Relaxed crystal structures

Sc6Ru7Ga16 (Fm-3m), relaxed in r2SCAN:
{"group": "Fm-3m", "cell": {"a": 12.33}, "sites": [["Sc", "24e", 0.2741, 0, 0], ["Ru", "4a", 0, 0, 0], ["Ru", "24d", 0, 0.25, 0.25], ["Ga", "32f", 0.125, 0.125, 0.125], ["Ga", "32f", 0.3455, 0.3455, 0.3455]]}

LaRuGa2 (Pnma), relaxed in r2SCAN:
{"group": "Pnma", "cell": {"a": 7.512, "b": 6.769, "c": 6.255}, "sites": [["La", "4c", 0.0405, 0.25, 0.1026], ["Ru", "4c", 0.3477, 0.25, 0.8447], ["Ga", "8d", 0.1468, 0.0594, 0.5864]]}

LaRuGa2 (Cmcm), relaxed in r2SCAN:
{"group": "Cmcm", "cell": {"a": 3.989, "b": 10.073, "c": 7.941}, "sites": [["La", "4c", 0, 0.4453, 0.25], ["Ru", "4c", 0, 0.707, 0.25], ["Ga", "8f", 0, 0.1641, 0.044]]}

Y3RuGa3 (C2/m), relaxed in r2SCAN:
{"group": "C2/m", "cell": {"a": 10.773, "b": 4.258, "c": 14.255, "beta": 110.14}, "sites": [["Y", "4i", 0.0319, 0, 0.3818], ["Y", "4i", 0.1048, 0, 0.9241], ["Y", "4i", 0.243, 0, 0.234], ["Ru", "4i", 0.2607, 0, 0.5946], ["Ga", "4i", 0.3609, 0, 0.4565], ["Ga", "4i", 0.3909, 0, 0.9236], ["Ga", "4i", 0.4609, 0, 0.7663]]}

Y3RuGa3 (Cmcm), relaxed in r2SCAN:
{"group": "Cmcm", "cell": {"a": 3.709, "b": 11, "c": 14.568}, "sites": [["Y", "8f", 0, 0.324, 0.0918], ["Y", "4c", 0, 0.0149, 0.25], ["Ru", "4a", 0, 0, 0], ["Ga", "8f", 0, 0.5955, 0.1024], ["Ga", "4c", 0, 0.7417, 0.25]]}

Ho2Ru3Ga9 (Cmcm), relaxed in r2SCAN:
{"group": "Cmcm", "cell": {"a": 12.742, "b": 7.494, "c": 9.65}, "sites": [["Ho", "8g", 0.1617, 0.1628, 0.25], ["Ru", "4a", 0, 0, 0], ["Ru", "8e", 0.3229, 0, 0], ["Ga", "4c", 0, 0.8665, 0.25], ["Ga", "8f", 0, 0.3399, 0.0634], ["Ga", "8g", 0.1075, 0.5536, 0.25], ["Ga", "16h", 0.1632, 0.1747, 0.5755]]}

Sm2RuGa3 (P63/mmc), relaxed in r2SCAN:
{"group": "P6_3/mmc", "cell": {"a": 5.531, "c": 8.71}, "sites": [["Sm", "4f", "1/3", "2/3", 0.05], ["Ru", "2a", 0, 0, 0], ["Ga", "6h", 0.8382, 0.6764, 0.25]]}
